Relaxed structures from a DFT study of these cases, among others:
- the reaction 1/2 Br2(g) → Br(surface) on initially bare Ru(0001), after adsorbing 1.3 Br per nm²
- the reaction Br(g) → Br(surface) on initially bare Ru(0001), after adsorbing 1.3 Br per nm²
- the reaction HBr(g) → Br(surface) + 1/2 H2(g) on initially bare Ru(0001), after adsorbing 1.3 Br per nm²
- the removal of one surface atom as Ru(g) on initially bare Ru(0001), after adsorbing 1.3 Br per nm²
- the removal of one surface atom as Ru(g) on bare Ru(0001)
- the reaction 1/2 Br2(g) → Br(surface) on initially bare Ru(0001), after adsorbing 4.0 Br per nm²
- the reaction Br(g) → Br(surface) on initially bare Ru(0001), after adsorbing 4.0 Br per nm²
- the reaction HBr(g) → Br(surface) + 1/2 H2(g) on initially bare Ru(0001), after adsorbing 4.0 Br per nm²

They can include metastable forms and reference structures, such as a clean host or a free molecule. Learned potentials proposed many of the starting structures, and made any amorphous part.

A coverage's candidates (BrRu60), relaxed in r2SCAN+rVV10 with the first 24 atoms held:
61
Lattice="9.3427 0 0 -4.6713 8.091 0 0 0 28" pbc="T T F"
Ru 3.114 0 2
Ru 7.786 0 2
Ru 0.779 1.349 2
Ru 5.45 1.349 2
Ru -1.557 2.697 2
Ru 3.114 2.697 2
Ru 0.779 4.045 2
Ru 5.45 4.045 2
Ru -1.557 5.394 2
Ru 3.114 5.394 2
Ru -3.893 6.742 2
Ru 0.779 6.742 2
Ru 1.557 0 4.126
Ru 6.229 0 4.126
Ru -0.779 1.349 4.126
Ru 3.893 1.349 4.126
Ru 1.557 2.697 4.126
Ru 6.229 2.697 4.126
Ru -0.779 4.045 4.126
Ru 3.893 4.045 4.126
Ru -3.114 5.394 4.126
Ru 1.557 5.394 4.126
Ru -0.779 6.742 4.126
Ru 3.893 6.742 4.126
Ru 7.786 0.002 6.248
Ru 0.777 1.349 6.248
Ru 3.115 2.698 6.248
Ru 3.115 5.393 6.248
Ru 0.777 6.742 6.248
Ru -1.557 8.089 6.248
Ru 5.451 1.35 6.256
Ru -1.557 2.696 6.261
Ru 0.776 4.045 6.256
Ru 5.449 4.045 6.261
Ru -1.557 5.394 6.261
Ru -3.892 6.74 6.256
Ru 1.557 0.002 8.397
Ru -0.774 1.341 8.397
Ru 3.892 1.348 8.397
Ru 1.559 2.697 8.397
Ru 6.225 2.692 8.398
Ru -0.772 4.046 8.399
Ru 3.884 4.046 8.398
Ru -3.118 5.4 8.399
Ru 1.559 5.395 8.397
Ru -0.774 6.75 8.397
Ru 3.891 6.744 8.397
Ru 1.557 8.09 8.397
Ru 3.11 0.017 10.444
Ru 0.796 1.344 10.444
Ru 5.433 1.319 10.441
Ru 3.102 2.686 10.445
Ru 0.814 4.046 10.442
Ru 3.102 5.406 10.444
Ru 0.795 6.748 10.444
Ru -3.91 6.774 10.442
Ru 3.11 8.074 10.445
Ru -1.55 2.685 10.459
Ru 5.436 4.046 10.459
Ru -1.55 5.406 10.459
Br 7.006 4.045 12.528

A coverage's candidates (Br3Ru60), relaxed in r2SCAN+rVV10 with the first 24 atoms held:
63
Lattice="9.3427 0 0 -4.6713 8.091 0 0 0 28" pbc="T T F"
Ru 3.114 0 2
Ru 7.786 0 2
Ru 0.779 1.349 2
Ru 5.45 1.349 2
Ru -1.557 2.697 2
Ru 3.114 2.697 2
Ru 0.779 4.045 2
Ru 5.45 4.045 2
Ru -1.557 5.394 2
Ru 3.114 5.394 2
Ru -3.893 6.742 2
Ru 0.779 6.742 2
Ru 1.557 0 4.126
Ru 6.229 0 4.126
Ru -0.779 1.349 4.126
Ru 3.893 1.349 4.126
Ru 1.557 2.697 4.126
Ru 6.229 2.697 4.126
Ru -0.779 4.045 4.126
Ru 3.893 4.045 4.126
Ru -3.114 5.394 4.126
Ru 1.557 5.394 4.126
Ru -0.779 6.742 4.126
Ru 3.893 6.742 4.126
Ru 0.778 1.347 6.239
Ru 5.45 4.042 6.248
Ru 3.113 5.392 6.249
Ru 0.775 6.741 6.248
Ru 7.783 0.002 6.255
Ru 5.453 1.348 6.262
Ru 3.118 2.702 6.253
Ru 7.785 2.692 6.254
Ru 0.781 4.051 6.253
Ru -1.56 5.396 6.262
Ru -3.89 6.741 6.255
Ru -1.562 8.088 6.254
Ru 1.554 0.004 8.402
Ru 6.234 -0.001 8.401
Ru -0.773 1.348 8.402
Ru 3.886 1.354 8.397
Ru 1.555 2.694 8.4
Ru 6.228 2.7 8.4
Ru -0.771 4.043 8.397
Ru 3.885 4.043 8.407
Ru -3.118 5.399 8.402
Ru 1.558 5.386 8.407
Ru -0.776 6.744 8.4
Ru 3.893 6.743 8.381
Ru 5.432 1.336 10.441
Ru 0.802 1.39 10.43
Ru 3.081 2.706 10.437
Ru 0.803 4.021 10.436
Ru 5.455 4.024 10.438
Ru -1.559 5.373 10.441
Ru 0.757 6.737 10.438
Ru 5.439 6.751 10.446
Ru 3.127 8.086 10.446
Ru 3.105 0.023 10.451
Ru -1.533 2.701 10.451
Ru 3.108 5.384 10.465
Br 4.665 0.001 12.535
Br -2.332 4.04 12.535
Br 3.896 6.748 12.536

A gas (Br3Ru, net moment 3 μB), relaxed in r2SCAN+rVV10:
4
Br3Ru
Ru 0.126 0.222 0.003
Br 2.403 -0.339 0.017
Br -1.514 1.898 0.007
Br -1.015 -1.781 -0.028

A coverage's candidates (Br4Ru60), relaxed in r2SCAN+rVV10 with the first 24 atoms held:
64
Lattice="9.3427 0 0 -4.6713 8.091 0 0 0 28" pbc="T T F"
Ru 3.114 0 2
Ru 7.786 0 2
Ru 0.779 1.349 2
Ru 5.45 1.349 2
Ru -1.557 2.697 2
Ru 3.114 2.697 2
Ru 0.779 4.045 2
Ru 5.45 4.045 2
Ru -1.557 5.394 2
Ru 3.114 5.394 2
Ru -3.893 6.742 2
Ru 0.779 6.742 2
Ru 1.557 0 4.126
Ru 6.229 0 4.126
Ru -0.779 1.349 4.126
Ru 3.893 1.349 4.126
Ru 1.557 2.697 4.126
Ru 6.229 2.697 4.126
Ru -0.779 4.045 4.126
Ru 3.893 4.045 4.126
Ru -3.114 5.394 4.126
Ru 1.557 5.394 4.126
Ru -0.779 6.742 4.126
Ru 3.893 6.742 4.126
Ru 3.114 -0.001 6.252
Ru 7.785 -0.001 6.252
Ru 0.779 1.349 6.252
Ru 5.45 1.349 6.252
Ru -1.557 2.696 6.252
Ru 3.114 2.696 6.252
Ru 0.778 4.045 6.252
Ru 5.449 4.045 6.252
Ru -1.557 5.394 6.252
Ru 3.114 5.394 6.252
Ru -3.893 6.742 6.252
Ru 0.778 6.742 6.252
Ru 1.558 0 8.401
Ru 6.229 0 8.401
Ru -0.779 1.349 8.401
Ru 3.892 1.349 8.401
Ru 1.557 2.696 8.401
Ru 6.228 2.696 8.401
Ru -0.778 4.045 8.401
Ru 3.893 4.045 8.401
Ru -3.115 5.395 8.401
Ru 1.556 5.395 8.401
Ru -0.779 6.742 8.401
Ru 3.892 6.742 8.401
Ru 3.125 0 10.439
Ru 7.796 0 10.439
Ru 0.773 1.339 10.439
Ru 5.444 1.339 10.439
Ru -1.563 2.706 10.439
Ru 3.108 2.706 10.439
Ru 0.789 4.045 10.439
Ru 5.461 4.045 10.439
Ru -1.563 5.384 10.439
Ru 3.108 5.384 10.439
Ru -3.899 6.752 10.439
Ru 0.773 6.752 10.439
Br 0 -0.001 12.538
Br 4.671 -0.001 12.538
Br -2.336 4.045 12.538
Br 2.335 4.045 12.538

A gas (Br4Ru, net moment 4 μB), relaxed in r2SCAN+rVV10:
5
Br4Ru
Ru 0 -0.001 0
Br 2.352 -0.305 0.013
Br -1.446 1.881 0.017
Br -0.47 -0.82 2.176
Br -0.436 -0.755 -2.207

A coverage's candidates (Br6Ru60), relaxed in r2SCAN+rVV10 with the first 24 atoms held:
66
Lattice="9.3427 0 0 -4.6713 8.091 0 0 0 28" pbc="T T F"
Ru 3.114 0 2
Ru 7.786 0 2
Ru 0.779 1.349 2
Ru 5.45 1.349 2
Ru -1.557 2.697 2
Ru 3.114 2.697 2
Ru 0.779 4.045 2
Ru 5.45 4.045 2
Ru -1.557 5.394 2
Ru 3.114 5.394 2
Ru -3.893 6.742 2
Ru 0.779 6.742 2
Ru 1.557 0 4.126
Ru 6.229 0 4.126
Ru -0.779 1.349 4.126
Ru 3.893 1.349 4.126
Ru 1.557 2.697 4.126
Ru 6.229 2.697 4.126
Ru -0.779 4.045 4.126
Ru 3.893 4.045 4.126
Ru -3.114 5.394 4.126
Ru 1.557 5.394 4.126
Ru -0.779 6.742 4.126
Ru 3.893 6.742 4.126
Ru 3.114 0 6.249
Ru -1.554 2.694 6.245
Ru 3.12 2.696 6.248
Ru -1.551 5.394 6.248
Ru 3.118 5.396 6.245
Ru 7.789 -0.001 6.258
Ru 0.777 1.341 6.264
Ru 5.445 1.349 6.26
Ru 0.77 4.045 6.253
Ru 5.441 4.045 6.253
Ru -3.894 6.75 6.264
Ru 0.773 6.742 6.261
Ru 1.556 0 8.426
Ru 6.222 0 8.401
Ru -0.772 1.349 8.427
Ru 3.884 1.346 8.397
Ru 1.564 2.698 8.38
Ru 6.222 2.695 8.393
Ru -0.778 4.049 8.394
Ru 3.893 4.042 8.394
Ru -3.107 5.394 8.38
Ru 1.551 5.396 8.392
Ru -0.788 6.745 8.397
Ru 3.9 6.742 8.427
Ru 7.775 -0.001 10.439
Ru 5.455 1.387 10.436
Ru 3.121 2.705 10.427
Ru 7.749 2.693 10.431
Ru 0.772 4.033 10.419
Ru 5.444 4.058 10.418
Ru -1.548 5.387 10.426
Ru 3.078 5.398 10.431
Ru 0.783 6.705 10.434
Ru 3.156 0 10.456
Ru 0.808 1.375 10.489
Ru -3.863 6.717 10.493
Br 0.107 0.004 12.545
Br 1.705 2.932 12.531
Br -2.971 5.169 12.529
Br 6.688 1.863 12.621
Br 2.019 6.241 12.616
Br 3.628 0.003 12.879

A coverage's candidates (Br9Ru60, net moment 1.2 μB), relaxed in r2SCAN+rVV10 with the first 24 atoms held:
69
Lattice="9.3427 0 0 -4.6713 8.091 0 0 0 28" pbc="T T F"
Ru 3.114 0 2
Ru 7.786 0 2
Ru 0.779 1.349 2
Ru 5.45 1.349 2
Ru -1.557 2.697 2
Ru 3.114 2.697 2
Ru 0.779 4.045 2
Ru 5.45 4.045 2
Ru -1.557 5.394 2
Ru 3.114 5.394 2
Ru -3.893 6.742 2
Ru 0.779 6.742 2
Ru 1.557 0 4.126
Ru 6.229 0 4.126
Ru -0.779 1.349 4.126
Ru 3.893 1.349 4.126
Ru 1.557 2.697 4.126
Ru 6.229 2.697 4.126
Ru -0.779 4.045 4.126
Ru 3.893 4.045 4.126
Ru -3.114 5.394 4.126
Ru 1.557 5.394 4.126
Ru -0.779 6.742 4.126
Ru 3.893 6.742 4.126
Ru 7.783 0.006 6.239
Ru 0.779 1.35 6.246
Ru 5.455 1.356 6.247
Ru 0.773 4.04 6.248
Ru 0.778 6.746 6.249
Ru -1.561 2.702 6.274
Ru 3.11 2.692 6.265
Ru 5.451 4.044 6.257
Ru -1.561 5.387 6.254
Ru 3.115 5.383 6.253
Ru -3.887 6.732 6.264
Ru -1.554 8.09 6.256
Ru 1.56 0.001 8.392
Ru 6.215 0.021 8.377
Ru 3.89 1.354 8.39
Ru 8.542 1.381 8.381
Ru 1.54 2.701 8.408
Ru 6.253 2.698 8.415
Ru -0.785 4.018 8.393
Ru 3.895 4.03 8.395
Ru 1.563 5.4 8.377
Ru 6.239 5.361 8.425
Ru -0.788 6.744 8.392
Ru 3.9 6.727 8.378
Ru 7.796 0.001 10.362
Ru 0.727 1.334 10.415
Ru 5.439 1.35 10.449
Ru 3.103 5.381 10.397
Ru 0.798 6.739 10.405
Ru 5.43 6.757 10.412
Ru -1.535 8.07 10.409
Ru 3.105 2.669 10.451
Ru 5.393 4.04 10.477
Ru 0.83 4.053 10.461
Ru -1.58 5.439 10.483
Br -1.065 3.389 11.917
Br 9.172 0.011 12.486
Br 1.739 5.651 12.535
Br -1.587 6.852 12.637
Br 5.795 1.129 12.935
Br 2.506 2.325 12.872
Br 5.228 4.482 12.977
Ru 4.326 2.586 14.367
Br 3.933 0.707 15.792
Br 3.411 4.227 15.843

A coverage's candidates (Br12Ru60, net moment 2.3 μB), relaxed in r2SCAN+rVV10 with the first 24 atoms held:
72
Lattice="9.3427 0 0 -4.6713 8.091 0 0 0 28" pbc="T T F"
Ru 3.114 0 2
Ru 7.786 0 2
Ru 0.779 1.349 2
Ru 5.45 1.349 2
Ru -1.557 2.697 2
Ru 3.114 2.697 2
Ru 0.779 4.045 2
Ru 5.45 4.045 2
Ru -1.557 5.394 2
Ru 3.114 5.394 2
Ru -3.893 6.742 2
Ru 0.779 6.742 2
Ru 1.557 0 4.126
Ru 6.229 0 4.126
Ru -0.779 1.349 4.126
Ru 3.893 1.349 4.126
Ru 1.557 2.697 4.126
Ru 6.229 2.697 4.126
Ru -0.779 4.045 4.126
Ru 3.893 4.045 4.126
Ru -3.114 5.394 4.126
Ru 1.557 5.394 4.126
Ru -0.779 6.742 4.126
Ru 3.893 6.742 4.126
Ru -1.56 2.701 6.24
Ru 3.113 2.697 6.245
Ru 0.79 4.048 6.241
Ru 0.785 6.742 6.238
Ru 3.1 0.004 6.252
Ru 5.465 1.346 6.25
Ru 0.774 1.35 6.261
Ru 5.441 4.038 6.258
Ru -1.572 5.378 6.257
Ru 3.114 5.397 6.254
Ru 5.448 6.737 6.252
Ru 3.115 8.089 6.264
Ru -0.807 6.747 8.347
Ru 3.908 6.737 8.347
Ru 3.924 1.333 8.369
Ru 8.525 1.338 8.388
Ru 1.57 2.7 8.405
Ru 6.246 2.694 8.408
Ru -0.748 4.06 8.386
Ru 3.871 4.073 8.398
Ru 1.591 5.397 8.364
Ru 6.201 5.383 8.403
Ru -3.151 8.08 8.402
Ru 1.609 8.068 8.39
Ru 0.765 1.309 10.448
Ru 5.503 1.303 10.424
Ru 3.148 2.636 10.379
Ru -1.576 2.833 10.437
Ru -1.557 5.4 10.383
Ru 0.729 6.769 10.398
Ru -1.55 8.075 10.37
Ru 5.402 4.024 10.463
Ru 0.86 4.059 10.472
Ru -3.778 6.716 10.524
Br 2.709 5.686 11.671
Br 8.021 0.94 11.964
Br 1.837 2.281 12.515
Br -0.067 8.06 12.482
Br -0.912 4.525 12.661
Br 5.058 3.609 13.068
Br -3.682 6.916 13.122
Ru 3.623 5.595 14.085
Ru -2.587 4.975 14.476
Br 2.6 7.606 14.904
Br 1.917 4.227 15.073
Br 7.518 2.995 15.595
Br -1.132 6.536 15.572
Br 4.967 5.368 16.135

A coverage's candidates (Br12Ru60, net moment 2.3 μB), relaxed in r2SCAN+rVV10 with the first 24 atoms held:
72
Lattice="9.3427 0 0 -4.6713 8.091 0 0 0 28" pbc="T T F"
Ru 3.114 0 2
Ru 7.786 0 2
Ru 0.779 1.349 2
Ru 5.45 1.349 2
Ru -1.557 2.697 2
Ru 3.114 2.697 2
Ru 0.779 4.045 2
Ru 5.45 4.045 2
Ru -1.557 5.394 2
Ru 3.114 5.394 2
Ru -3.893 6.742 2
Ru 0.779 6.742 2
Ru 1.557 0 4.126
Ru 6.229 0 4.126
Ru -0.779 1.349 4.126
Ru 3.893 1.349 4.126
Ru 1.557 2.697 4.126
Ru 6.229 2.697 4.126
Ru -0.779 4.045 4.126
Ru 3.893 4.045 4.126
Ru -3.114 5.394 4.126
Ru 1.557 5.394 4.126
Ru -0.779 6.742 4.126
Ru 3.893 6.742 4.126
Ru 0.776 1.343 6.244
Ru 5.449 1.344 6.231
Ru 3.124 2.699 6.247
Ru -1.55 5.396 6.248
Ru -1.555 2.697 6.251
Ru 5.458 4.05 6.259
Ru 0.765 4.052 6.252
Ru 3.122 5.409 6.254
Ru 5.444 6.738 6.263
Ru 0.772 6.753 6.261
Ru -1.562 8.084 6.251
Ru 3.119 8.083 6.252
Ru 1.576 2.721 8.34
Ru 6.269 0.015 8.39
Ru 3.879 1.328 8.37
Ru 8.557 1.319 8.381
Ru 6.227 2.676 8.386
Ru -0.798 4.035 8.415
Ru 3.913 4.061 8.386
Ru -3.094 5.433 8.399
Ru 1.544 5.409 8.383
Ru -0.807 6.74 8.411
Ru 3.895 6.77 8.379
Ru -3.136 8.051 8.38
Ru 0.819 1.354 10.344
Ru 5.408 1.331 10.39
Ru 3.086 2.695 10.374
Ru 0.798 4.041 10.385
Ru 5.455 4.091 10.421
Ru 3.081 5.331 10.436
Ru 0.819 6.788 10.404
Ru 3.097 0.019 10.467
Ru 7.769 2.657 10.515
Ru -1.436 5.367 10.499
Br 5.101 6.281 11.774
Br -0.35 1.583 12.468
Br 5.846 2.675 12.464
Br 2.329 3.901 12.502
Br 1.666 7.329 12.669
Br 2.89 0.286 13.081
Br -1.219 5.078 13.118
Ru -3.22 6.412 14.139
Ru -0.045 6.992 14.443
Br 5.093 4.463 15.076
Br 4.465 7.849 15.117
Br 5.432 0.879 15.546
Br 1.351 5.41 15.58
Br -1.829 6.709 16.148
